Relaxed surfaces of Nb21S8 (I4/m)

Miller indices refer to the conventional cell with roughly a = 16.9 Å, c = 3.4 Å. A slab's termination, or an adsorbate's site, needn't be the most stable one. Unless it was free, the lattice is the bulk crystal's, which may come from another functional.

A (110) slab with N added as an adsorbate (1 N, 84 Nb and 32 S atoms), relaxed in RPBE with the first 82 atoms held:
117
Lattice="6.777 0 0 0 23.9791 0 0 0 26.7695" pbc="T T F"
Nb 0 0.195 6.272
Nb 3.388 0.195 6.272
Nb 1.694 16.402 6.696
Nb 5.083 16.402 6.696
Nb 0 4.241 6.754
Nb 3.388 4.241 6.754
S 1.694 9.738 6.867
S 5.083 9.738 6.867
S 0 21.827 6.931
S 3.388 21.827 6.931
Nb 0 14.469 7.249
Nb 3.388 14.469 7.249
Nb 1.694 2.172 7.417
Nb 5.083 2.172 7.417
S 0 6.917 7.863
S 3.388 6.917 7.863
S 1.694 19.068 7.955
S 5.083 19.068 7.955
Nb 0 10.854 8.256
Nb 3.388 10.854 8.256
S 1.694 12.777 8.318
S 5.083 12.777 8.318
Nb 1.694 22.971 8.425
Nb 5.083 22.971 8.425
Nb 1.694 5.184 8.627
Nb 5.083 5.184 8.627
Nb 0 17.294 8.601
Nb 3.388 17.294 8.601
S 0 0.835 8.718
S 3.388 0.835 8.718
Nb 1.694 8.492 9.087
Nb 5.083 8.492 9.087
Nb 0 20.585 9.219
Nb 3.388 20.585 9.219
Nb 1.694 15.069 9.579
Nb 5.083 15.069 9.579
Nb 0 3.058 9.815
Nb 3.388 3.058 9.815
Nb 0 6.402 10.541
Nb 3.388 6.402 10.541
Nb 1.694 11.825 10.648
Nb 5.083 11.825 10.648
Nb 1.694 18.446 10.575
Nb 5.083 18.446 10.575
Nb 0 23.879 10.974
Nb 3.388 23.879 10.974
S 0 13.768 11.091
S 3.388 13.768 11.091
Nb 0 9.582 11.227
Nb 3.388 9.582 11.227
S 1.694 1.807 11.323
S 5.083 1.807 11.323
Nb 1.694 21.6 11.407
Nb 5.083 21.6 11.407
Nb 0 16.406 11.711
Nb 3.388 16.406 11.711
Nb 1.694 4.439 11.816
Nb 5.083 4.439 11.816
Nb 1.694 7.55 12.453
Nb 5.083 7.55 12.453
Nb 0 19.562 12.559
Nb 3.388 19.562 12.559
S 1.694 10.182 12.946
S 5.083 10.182 12.946
Nb 1.694 14.369 12.862
Nb 5.083 14.369 12.862
Nb 0 2.408 13.043
Nb 3.388 2.408 13.043
S 0 22.2 13.179
S 3.388 22.2 13.179
Nb 0 12.09 13.295
Nb 3.388 12.09 13.295
Nb 1.694 0.165 13.621
Nb 5.083 0.165 13.621
Nb 0 5.588 13.729
Nb 3.388 5.588 13.729
Nb 1.694 17.523 13.694
Nb 5.083 17.523 13.694
Nb 0 8.931 14.454
Nb 3.388 8.931 14.454
Nb 1.694 20.9 14.691
Nb 5.083 20.9 14.691
Nb 3.388 15.391 15.044
Nb 0 15.391 15.062
Nb 1.691 3.503 15.187
Nb 5.086 3.503 15.187
S 3.388 11.142 15.543
Nb 1.699 6.81 15.642
Nb 5.078 6.81 15.642
S 0 11.181 15.555
Nb 0 18.679 15.669
Nb 3.388 18.679 15.669
Nb 1.739 12.993 15.862
Nb 5.038 12.993 15.862
Nb 0 1.132 16.012
Nb 3.388 1.135 16.01
S 1.696 23.189 15.95
S 5.081 23.189 15.95
S 1.692 16.91 16.315
S 5.085 16.91 16.315
S 0 5.112 16.441
S 3.388 5.063 16.39
Nb 1.75 9.802 16.893
Nb 5.027 9.802 16.893
Nb 0 21.503 17.024
Nb 3.388 21.503 17.025
S 0 14.112 17.311
S 3.388 14.223 17.341
S 1.693 2.251 17.398
S 5.084 2.251 17.398
Nb 3.388 7.678 17.497
Nb 1.694 19.567 17.576
Nb 5.083 19.567 17.576
Nb 0 7.698 17.687
Nb 3.388 11.877 17.958
Nb 0 11.668 18.056
N 0 9.617 18.194

A (110) slab with N added as an adsorbate (1 N, 84 Nb and 32 S atoms), relaxed in RPBE with the first 82 atoms held:
117
Lattice="6.777 0 0 0 23.9791 0 0 0 26.7695" pbc="T T F"
Nb 0 0.195 6.272
Nb 3.388 0.195 6.272
Nb 1.694 16.402 6.696
Nb 5.083 16.402 6.696
Nb 0 4.241 6.754
Nb 3.388 4.241 6.754
S 1.694 9.738 6.867
S 5.083 9.738 6.867
S 0 21.827 6.931
S 3.388 21.827 6.931
Nb 0 14.469 7.249
Nb 3.388 14.469 7.249
Nb 1.694 2.172 7.417
Nb 5.083 2.172 7.417
S 0 6.917 7.863
S 3.388 6.917 7.863
S 1.694 19.068 7.955
S 5.083 19.068 7.955
Nb 0 10.854 8.256
Nb 3.388 10.854 8.256
S 1.694 12.777 8.318
S 5.083 12.777 8.318
Nb 1.694 22.971 8.425
Nb 5.083 22.971 8.425
Nb 1.694 5.184 8.627
Nb 5.083 5.184 8.627
Nb 0 17.294 8.601
Nb 3.388 17.294 8.601
S 0 0.835 8.718
S 3.388 0.835 8.718
Nb 1.694 8.492 9.087
Nb 5.083 8.492 9.087
Nb 0 20.585 9.219
Nb 3.388 20.585 9.219
Nb 1.694 15.069 9.579
Nb 5.083 15.069 9.579
Nb 0 3.058 9.815
Nb 3.388 3.058 9.815
Nb 0 6.402 10.541
Nb 3.388 6.402 10.541
Nb 1.694 11.825 10.648
Nb 5.083 11.825 10.648
Nb 1.694 18.446 10.575
Nb 5.083 18.446 10.575
Nb 0 23.879 10.974
Nb 3.388 23.879 10.974
S 0 13.768 11.091
S 3.388 13.768 11.091
Nb 0 9.582 11.227
Nb 3.388 9.582 11.227
S 1.694 1.807 11.323
S 5.083 1.807 11.323
Nb 1.694 21.6 11.407
Nb 5.083 21.6 11.407
Nb 0 16.406 11.711
Nb 3.388 16.406 11.711
Nb 1.694 4.439 11.816
Nb 5.083 4.439 11.816
Nb 1.694 7.55 12.453
Nb 5.083 7.55 12.453
Nb 0 19.562 12.559
Nb 3.388 19.562 12.559
S 1.694 10.182 12.946
S 5.083 10.182 12.946
Nb 1.694 14.369 12.862
Nb 5.083 14.369 12.862
Nb 0 2.408 13.043
Nb 3.388 2.408 13.043
S 0 22.2 13.179
S 3.388 22.2 13.179
Nb 0 12.09 13.295
Nb 3.388 12.09 13.295
Nb 1.694 0.165 13.621
Nb 5.083 0.165 13.621
Nb 0 5.588 13.729
Nb 3.388 5.588 13.729
Nb 1.694 17.523 13.694
Nb 5.083 17.523 13.694
Nb 0 8.931 14.454
Nb 3.388 8.931 14.454
Nb 1.694 20.9 14.691
Nb 5.083 20.9 14.691
Nb 3.39 15.402 15.036
Nb 6.775 15.402 15.036
Nb 1.694 3.493 15.182
Nb 5.083 3.495 15.184
Nb 1.694 6.794 15.633
Nb 5.083 6.795 15.628
S 0.005 11.156 15.591
S 3.384 11.156 15.591
Nb 0 18.685 15.67
Nb 3.388 18.685 15.67
Nb 1.694 13.014 15.815
Nb 5.083 13.032 15.79
S 1.694 23.185 15.949
S 5.083 23.186 15.95
Nb 0 1.13 16.011
Nb 3.388 1.13 16.011
S 1.694 16.921 16.316
S 5.083 16.919 16.315
S 3.389 5.059 16.413
S 6.776 5.059 16.413
Nb 5.083 9.798 16.842
Nb 1.694 9.747 16.936
Nb 0 21.503 17.028
Nb 3.389 21.503 17.028
S 3.399 14.159 17.307
S 6.767 14.159 17.307
S 1.694 2.243 17.4
S 5.083 2.242 17.399
Nb 3.403 7.686 17.502
Nb 6.763 7.686 17.502
Nb 1.694 19.568 17.581
Nb 5.083 19.568 17.581
Nb 0.058 11.838 18.071
Nb 3.33 11.838 18.071
N 1.694 10.979 18.728

A (110) slab (84 Nb and 32 S atoms), relaxed in RPBE with the first 82 atoms held:
116
Lattice="6.777 0 0 0 23.9791 0 0 0 26.7695" pbc="T T F"
Nb 0 0.195 6.272
Nb 3.388 0.195 6.272
Nb 1.694 16.402 6.696
Nb 5.083 16.402 6.696
Nb 0 4.241 6.754
Nb 3.388 4.241 6.754
S 1.694 9.738 6.867
S 5.083 9.738 6.867
S 0 21.827 6.931
S 3.388 21.827 6.931
Nb 0 14.469 7.249
Nb 3.388 14.469 7.249
Nb 1.694 2.172 7.417
Nb 5.083 2.172 7.417
S 0 6.917 7.863
S 3.388 6.917 7.863
S 1.694 19.068 7.955
S 5.083 19.068 7.955
Nb 0 10.854 8.256
Nb 3.388 10.854 8.256
S 1.694 12.777 8.318
S 5.083 12.777 8.318
Nb 1.694 22.971 8.425
Nb 5.083 22.971 8.425
Nb 1.694 5.184 8.627
Nb 5.083 5.184 8.627
Nb 0 17.294 8.601
Nb 3.388 17.294 8.601
S 0 0.835 8.718
S 3.388 0.835 8.718
Nb 1.694 8.492 9.087
Nb 5.083 8.492 9.087
Nb 0 20.585 9.219
Nb 3.388 20.585 9.219
Nb 1.694 15.069 9.579
Nb 5.083 15.069 9.579
Nb 0 3.058 9.815
Nb 3.388 3.058 9.815
Nb 0 6.402 10.541
Nb 3.388 6.402 10.541
Nb 1.694 11.825 10.648
Nb 5.083 11.825 10.648
Nb 1.694 18.446 10.575
Nb 5.083 18.446 10.575
Nb 0 23.879 10.974
Nb 3.388 23.879 10.974
S 0 13.768 11.091
S 3.388 13.768 11.091
Nb 0 9.582 11.227
Nb 3.388 9.582 11.227
S 1.694 1.807 11.323
S 5.083 1.807 11.323
Nb 1.694 21.6 11.407
Nb 5.083 21.6 11.407
Nb 0 16.406 11.711
Nb 3.388 16.406 11.711
Nb 1.694 4.439 11.816
Nb 5.083 4.439 11.816
Nb 1.694 7.55 12.453
Nb 5.083 7.55 12.453
Nb 0 19.562 12.559
Nb 3.388 19.562 12.559
S 1.694 10.182 12.946
S 5.083 10.182 12.946
Nb 1.694 14.369 12.862
Nb 5.083 14.369 12.862
Nb 0 2.408 13.043
Nb 3.388 2.408 13.043
S 0 22.2 13.179
S 3.388 22.2 13.179
Nb 0 12.09 13.295
Nb 3.388 12.09 13.295
Nb 1.694 0.165 13.621
Nb 5.083 0.165 13.621
Nb 0 5.588 13.729
Nb 3.388 5.588 13.729
Nb 1.694 17.523 13.694
Nb 5.083 17.523 13.694
Nb 0 8.931 14.454
Nb 3.388 8.931 14.454
Nb 1.694 20.9 14.691
Nb 5.083 20.9 14.691
Nb 0 15.387 15.046
Nb 3.388 15.382 15.047
Nb 1.694 3.497 15.184
Nb 5.083 3.497 15.184
Nb 1.693 6.805 15.645
Nb 5.084 6.805 15.645
S 0 11.155 15.553
S 3.388 11.151 15.551
Nb 0 18.677 15.667
Nb 3.388 18.676 15.668
Nb 1.702 12.997 15.847
Nb 5.075 12.997 15.847
S 1.695 23.186 15.95
S 5.082 23.186 15.95
Nb 0 1.129 16.012
Nb 3.388 1.133 16.011
S 1.693 16.903 16.315
S 5.084 16.903 16.315
S 0 5.068 16.407
S 3.388 5.07 16.408
Nb 1.692 9.819 16.858
Nb 5.085 9.819 16.858
Nb 0 21.5 17.024
Nb 3.388 21.498 17.028
S 0 14.135 17.332
S 3.388 14.148 17.339
S 1.694 2.244 17.4
S 5.083 2.244 17.4
Nb 0 7.746 17.518
Nb 3.388 7.745 17.514
Nb 1.693 19.562 17.573
Nb 5.084 19.562 17.573
Nb 0 11.791 18.001
Nb 3.388 11.803 17.997

A (110) slab with H added as an adsorbate (1 H, 84 Nb and 32 S atoms), relaxed in RPBE with the first 58 atoms held:
117
Lattice="6.777 0 0 0 23.9791 0 0 0 26.7695" pbc="T T F"
Nb 0 0.195 6.272
Nb 3.388 0.195 6.272
Nb 1.694 16.402 6.696
Nb 5.083 16.402 6.696
Nb 0 4.241 6.754
Nb 3.388 4.241 6.754
S 1.694 9.738 6.867
S 5.083 9.738 6.867
S 0 21.827 6.931
S 3.388 21.827 6.931
Nb 0 14.469 7.249
Nb 3.388 14.469 7.249
Nb 1.694 2.172 7.417
Nb 5.083 2.172 7.417
S 0 6.917 7.863
S 3.388 6.917 7.863
S 1.694 19.068 7.955
S 5.083 19.068 7.955
Nb 0 10.854 8.256
Nb 3.388 10.854 8.256
S 1.694 12.777 8.318
S 5.083 12.777 8.318
Nb 1.694 22.971 8.425
Nb 5.083 22.971 8.425
Nb 1.694 5.184 8.627
Nb 5.083 5.184 8.627
Nb 0 17.294 8.601
Nb 3.388 17.294 8.601
S 0 0.835 8.718
S 3.388 0.835 8.718
Nb 1.694 8.492 9.087
Nb 5.083 8.492 9.087
Nb 0 20.585 9.219
Nb 3.388 20.585 9.219
Nb 1.694 15.069 9.579
Nb 5.083 15.069 9.579
Nb 0 3.058 9.815
Nb 3.388 3.058 9.815
Nb 0 6.402 10.541
Nb 3.388 6.402 10.541
Nb 1.694 11.825 10.648
Nb 5.083 11.825 10.648
Nb 1.694 18.446 10.575
Nb 5.083 18.446 10.575
Nb 0 23.879 10.974
Nb 3.388 23.879 10.974
S 0 13.768 11.091
S 3.388 13.768 11.091
Nb 0 9.582 11.227
Nb 3.388 9.582 11.227
S 1.694 1.807 11.323
S 5.083 1.807 11.323
Nb 1.694 21.6 11.407
Nb 5.083 21.6 11.407
Nb 0 16.406 11.711
Nb 3.388 16.406 11.711
Nb 1.694 4.439 11.816
Nb 5.083 4.439 11.816
Nb 1.694 7.553 12.455
Nb 5.083 7.559 12.457
Nb 0 19.561 12.558
Nb 3.389 19.561 12.558
Nb 1.694 14.375 12.848
S 5.083 10.195 12.946
Nb 5.083 14.37 12.852
Nb 0.001 2.406 13.04
Nb 3.388 2.406 13.04
S 1.694 10.183 12.951
S 0 22.202 13.176
S 3.388 22.202 13.176
Nb 0.001 12.096 13.299
Nb 3.388 12.096 13.299
Nb 1.694 0.161 13.623
Nb 5.083 0.162 13.622
Nb -0.001 5.584 13.729
Nb 3.389 5.584 13.729
Nb 1.694 17.522 13.694
Nb 5.083 17.522 13.696
Nb 3.404 8.925 14.466
Nb 6.762 8.925 14.466
Nb 1.694 20.9 14.69
Nb 5.083 20.902 14.689
Nb 3.392 15.391 15.044
Nb 6.774 15.391 15.044
Nb 1.694 3.482 15.183
Nb 5.083 3.483 15.181
Nb 1.694 6.776 15.642
Nb 5.083 6.796 15.644
S 3.413 11.169 15.59
S 6.753 11.169 15.59
Nb 0 18.68 15.669
Nb 3.389 18.68 15.669
Nb 1.694 13.036 15.808
Nb 5.083 13.024 15.84
S 1.694 23.181 15.95
S 5.083 23.183 15.948
Nb 0.001 1.126 16.013
Nb 3.388 1.126 16.013
S 1.694 16.91 16.312
S 5.083 16.905 16.319
S 3.394 5.056 16.409
S 6.771 5.056 16.409
Nb 1.694 9.704 16.751
Nb 5.083 9.793 16.89
Nb 0 21.501 17.026
Nb 3.388 21.501 17.026
S 3.402 14.124 17.337
S 6.763 14.124 17.337
S 1.694 2.238 17.403
S 5.083 2.236 17.401
Nb 3.411 7.74 17.521
Nb 6.755 7.74 17.521
Nb 1.694 19.562 17.576
Nb 5.083 19.564 17.577
Nb 0.396 11.795 18.079
Nb 2.992 11.795 18.079
H 1.694 11.768 19.572

A (110) slab with H added as an adsorbate (1 H, 84 Nb and 32 S atoms), relaxed in RPBE with the first 58 atoms held:
117
Lattice="6.777 0 0 0 23.9791 0 0 0 26.7695" pbc="T T F"
Nb 0 0.195 6.272
Nb 3.388 0.195 6.272
Nb 1.694 16.402 6.696
Nb 5.083 16.402 6.696
Nb 0 4.241 6.754
Nb 3.388 4.241 6.754
S 1.694 9.738 6.867
S 5.083 9.738 6.867
S 0 21.827 6.931
S 3.388 21.827 6.931
Nb 0 14.469 7.249
Nb 3.388 14.469 7.249
Nb 1.694 2.172 7.417
Nb 5.083 2.172 7.417
S 0 6.917 7.863
S 3.388 6.917 7.863
S 1.694 19.068 7.955
S 5.083 19.068 7.955
Nb 0 10.854 8.256
Nb 3.388 10.854 8.256
S 1.694 12.777 8.318
S 5.083 12.777 8.318
Nb 1.694 22.971 8.425
Nb 5.083 22.971 8.425
Nb 1.694 5.184 8.627
Nb 5.083 5.184 8.627
Nb 0 17.294 8.601
Nb 3.388 17.294 8.601
S 0 0.835 8.718
S 3.388 0.835 8.718
Nb 1.694 8.492 9.087
Nb 5.083 8.492 9.087
Nb 0 20.585 9.219
Nb 3.388 20.585 9.219
Nb 1.694 15.069 9.579
Nb 5.083 15.069 9.579
Nb 0 3.058 9.815
Nb 3.388 3.058 9.815
Nb 0 6.402 10.541
Nb 3.388 6.402 10.541
Nb 1.694 11.825 10.648
Nb 5.083 11.825 10.648
Nb 1.694 18.446 10.575
Nb 5.083 18.446 10.575
Nb 0 23.879 10.974
Nb 3.388 23.879 10.974
S 0 13.768 11.091
S 3.388 13.768 11.091
Nb 0 9.582 11.227
Nb 3.388 9.582 11.227
S 1.694 1.807 11.323
S 5.083 1.807 11.323
Nb 1.694 21.6 11.407
Nb 5.083 21.6 11.407
Nb 0 16.406 11.711
Nb 3.388 16.406 11.711
Nb 1.694 4.439 11.816
Nb 5.083 4.439 11.816
Nb 1.694 7.555 12.454
Nb 5.083 7.551 12.453
Nb 0.003 19.563 12.551
Nb 3.385 19.563 12.551
S 1.694 10.196 12.941
S 5.083 10.185 12.949
Nb 1.694 14.368 12.857
Nb 5.083 14.376 12.852
Nb 0 2.4 13.045
Nb 3.388 2.4 13.045
S 0.001 22.198 13.179
S 3.388 22.198 13.179
Nb 3.394 12.101 13.306
Nb 6.772 12.101 13.306
Nb 5.083 0.149 13.638
Nb 1.694 0.152 13.626
Nb 0 5.583 13.728
Nb 3.389 5.583 13.728
Nb 1.694 17.517 13.698
Nb 5.083 17.522 13.68
Nb 0.011 8.931 14.458
Nb 3.378 8.931 14.458
Nb 1.694 20.905 14.687
Nb 5.083 20.904 14.656
Nb 0.006 15.4 15.055
Nb 3.383 15.4 15.055
Nb 1.694 3.488 15.186
Nb 5.083 3.482 15.186
Nb 1.694 6.801 15.64
Nb 5.083 6.785 15.642
S 0.027 11.164 15.572
S 3.361 11.164 15.572
Nb 3.405 18.682 15.64
Nb 6.76 18.682 15.64
Nb 5.083 13.04 15.829
Nb 1.694 13.025 15.856
S 1.694 23.178 15.935
Nb 0.001 1.112 16.014
Nb 3.388 1.112 16.014
S 5.083 23.157 15.963
S 5.083 16.903 16.294
S 0.005 5.061 16.406
S 3.384 5.061 16.406
S 1.694 16.97 16.38
Nb 5.083 9.739 16.773
Nb 1.694 9.817 16.891
Nb 3.424 21.486 17.079
Nb 6.741 21.486 17.079
S 1.694 2.234 17.399
S 5.083 2.231 17.399
S 0.006 14.146 17.358
S 3.382 14.146 17.358
Nb 0.017 7.753 17.516
Nb 3.372 7.753 17.516
Nb 1.694 19.471 17.565
Nb 5.083 19.579 17.583
Nb 3.679 11.798 18.008
Nb 6.486 11.798 18.008
H 1.694 21.291 18.238

A (110) slab with S added as an adsorbate (84 Nb and 33 S atoms), relaxed in RPBE with the first 58 atoms held:
117
Lattice="6.777 0 0 0 23.9791 0 0 0 26.7695" pbc="T T F"
Nb 0 0.195 6.272
Nb 3.388 0.195 6.272
Nb 1.694 16.402 6.696
Nb 5.083 16.402 6.696
Nb 0 4.241 6.754
Nb 3.388 4.241 6.754
S 1.694 9.738 6.867
S 5.083 9.738 6.867
S 0 21.827 6.931
S 3.388 21.827 6.931
Nb 0 14.469 7.249
Nb 3.388 14.469 7.249
Nb 1.694 2.172 7.417
Nb 5.083 2.172 7.417
S 0 6.917 7.863
S 3.388 6.917 7.863
S 1.694 19.068 7.955
S 5.083 19.068 7.955
Nb 0 10.854 8.256
Nb 3.388 10.854 8.256
S 1.694 12.777 8.318
S 5.083 12.777 8.318
Nb 1.694 22.971 8.425
Nb 5.083 22.971 8.425
Nb 1.694 5.184 8.627
Nb 5.083 5.184 8.627
Nb 0 17.294 8.601
Nb 3.388 17.294 8.601
S 0 0.835 8.718
S 3.388 0.835 8.718
Nb 1.694 8.492 9.087
Nb 5.083 8.492 9.087
Nb 0 20.585 9.219
Nb 3.388 20.585 9.219
Nb 1.694 15.069 9.579
Nb 5.083 15.069 9.579
Nb 0 3.058 9.815
Nb 3.388 3.058 9.815
Nb 0 6.402 10.541
Nb 3.388 6.402 10.541
Nb 1.694 11.825 10.648
Nb 5.083 11.825 10.648
Nb 1.694 18.446 10.575
Nb 5.083 18.446 10.575
Nb 0 23.879 10.974
Nb 3.388 23.879 10.974
S 0 13.768 11.091
S 3.388 13.768 11.091
Nb 0 9.582 11.227
Nb 3.388 9.582 11.227
S 1.694 1.807 11.323
S 5.083 1.807 11.323
Nb 1.694 21.6 11.407
Nb 5.083 21.6 11.407
Nb 0 16.406 11.711
Nb 3.388 16.406 11.711
Nb 1.694 4.439 11.816
Nb 5.083 4.439 11.816
Nb 1.694 7.551 12.452
Nb 5.083 7.557 12.451
Nb 0 19.563 12.557
Nb 3.389 19.563 12.557
S 5.083 10.191 12.946
Nb 1.694 14.368 12.857
Nb 5.083 14.371 12.858
Nb 0 2.408 13.041
Nb 3.389 2.408 13.041
S 1.694 10.185 12.952
S 0 22.205 13.176
S 3.389 22.205 13.176
Nb 0 12.093 13.323
Nb 3.388 12.093 13.323
Nb 1.694 0.164 13.621
Nb 5.083 0.164 13.62
Nb 0.001 5.583 13.724
Nb 3.388 5.583 13.724
Nb 1.694 17.522 13.691
Nb 5.083 17.526 13.69
Nb 3.394 8.924 14.449
Nb 6.772 8.924 14.449
Nb 1.694 20.905 14.689
Nb 5.083 20.904 14.69
Nb 0 15.395 15.036
Nb 3.389 15.395 15.036
Nb 1.694 3.49 15.182
Nb 5.083 3.49 15.181
Nb 1.694 6.8 15.64
Nb 5.083 6.783 15.631
S 0.029 11.145 15.599
S 3.359 11.145 15.599
Nb 0.002 18.683 15.666
Nb 3.387 18.683 15.666
Nb 1.694 13.007 15.836
Nb 5.083 13.027 15.816
S 1.694 23.189 15.947
S 5.083 23.189 15.948
Nb 0 1.134 16.015
Nb 3.389 1.134 16.015
S 1.694 16.909 16.31
S 5.083 16.918 16.31
S 0.005 5.062 16.411
S 3.384 5.062 16.411
Nb 5.083 9.759 16.795
Nb 1.694 9.789 16.942
Nb 0 21.506 17.023
Nb 3.389 21.506 17.023
S 3.392 14.155 17.326
S 6.773 14.155 17.326
S 1.694 2.245 17.404
S 5.083 2.247 17.403
Nb 3.401 7.695 17.515
Nb 6.765 7.695 17.515
Nb 1.694 19.569 17.574
Nb 5.083 19.569 17.574
Nb 3.524 11.83 18.043
Nb 6.642 11.83 18.043
S 1.693 10.792 19.352
